Relaxed structures from a DFT study of Ge on Si's site in NiSi (Pnma)

They can include metastable forms and reference structures, such as a clean host or a free molecule. Learned potentials proposed many of the starting structures, and made any amorphous part.

A periodic cell (GeNi48Si47), relaxed in PBEsol:
96
Lattice="0 0 -11.022 0 -10.0772 -5.511 -10.1986 0 -5.511" pbc="T T T"
Ni -10.149 -9.236 -21.012
Si -9.288 -9.237 -18.811
Si -9.29 -5.881 -18.812
Ni -7.701 -7.557 -18.26
Ni -5.149 -7.558 -17.568
Si -6.748 -9.23 -17.011
Si -6.739 -5.879 -17.018
Si -8.564 -7.559 -16.058
Si -3.464 -7.556 -16.054
Si -8.562 -4.201 -16.056
Si -8.562 -0.838 -16.056
Ni -10.152 -9.235 -15.506
Ni -5.055 -9.23 -15.5
Ni -10.149 -5.881 -15.501
Ni -5.053 -5.876 -15.506
Ni -10.15 -2.519 -15.503
Ni -7.604 -9.235 -14.812
Ni -2.502 -9.235 -14.81
Ni -7.606 -5.884 -14.814
Ni -2.503 -5.875 -14.815
Ni -7.603 -2.52 -14.815
Si -6.013 -7.556 -14.258
Si -0.914 -7.556 -14.259
Si -6.03 -4.209 -14.269
Si -6.029 -0.83 -14.269
Si -9.29 -9.236 -13.301
Si -4.191 -9.235 -13.302
Si -9.288 -5.879 -13.3
Si -4.191 -5.882 -13.304
Si -9.289 -2.52 -13.302
Ge -4.175 -2.52 -13.278
Ni -7.701 -7.56 -12.749
Ni -2.599 -7.558 -12.747
Ni -7.703 -4.198 -12.746
Ni -2.573 -4.235 -12.737
Ni -7.703 -0.841 -12.746
Ni -2.574 -0.804 -12.737
Ni -5.15 -7.558 -12.056
Ni -0.051 -7.56 -12.057
Ni -0.045 -4.199 -12.057
Ni -5.172 -4.24 -12.035
Ni -5.172 -0.8 -12.035
Si -6.739 -9.237 -11.506
Si -1.641 -9.239 -11.506
Si -6.748 -5.887 -11.5
Si -1.633 -5.891 -11.494
Si -6.741 -2.52 -11.5
Si -1.636 -2.52 -11.507
Si -8.564 -7.558 -10.547
Si -3.464 -7.56 -10.543
Si -8.564 -4.2 -10.542
Si -3.465 -4.205 -10.544
Si -8.564 -0.839 -10.542
Si -3.465 -0.834 -10.543
Ni -5.053 -9.24 -9.995
Ni -10.152 -5.881 -9.995
Ni -5.055 -5.887 -9.989
Ni -10.147 -2.52 -9.995
Ni -5.055 -2.52 -9.992
Ni -7.606 -9.233 -9.303
Ni -2.503 -9.241 -9.304
Ni -7.604 -5.881 -9.301
Ni -2.502 -5.881 -9.299
Ni -7.603 -2.52 -9.3
Ni -2.505 -2.52 -9.305
Si -6.015 -4.202 -8.752
Si -0.913 -4.199 -8.753
Si -6.014 -0.837 -8.752
Si -0.913 -0.84 -8.752
Si -6.013 -7.561 -8.747
Si -0.914 -7.56 -8.748
Si -4.191 -9.235 -7.793
Si -4.191 -5.881 -7.791
Si -9.289 -2.52 -7.79
Si -4.19 -2.52 -7.791
Ni -2.599 -7.558 -7.236
Ni -7.701 -4.202 -7.239
Ni -2.6 -4.202 -7.243
Ni -7.701 -0.838 -7.239
Ni -2.6 -0.838 -7.243
Ni -5.152 -4.202 -6.552
Ni -5.151 -0.837 -6.552
Ni -0.05 -7.556 -6.547
Ni -0.047 -4.201 -6.549
Ni -0.048 -0.839 -6.548
Si -1.633 -9.226 -5.983
Si -1.64 -5.877 -5.995
Si -6.745 -2.52 -6.004
Si -1.632 -2.52 -6.009
Si -3.464 -4.196 -5.044
Si -3.464 -0.843 -5.043
Ni -5.068 -2.52 -4.508
Ni -2.474 -2.52 -3.824
Si -0.906 -4.202 -3.242
Si -0.907 -0.837 -3.242
Ni -0.046 -0.84 -1.035
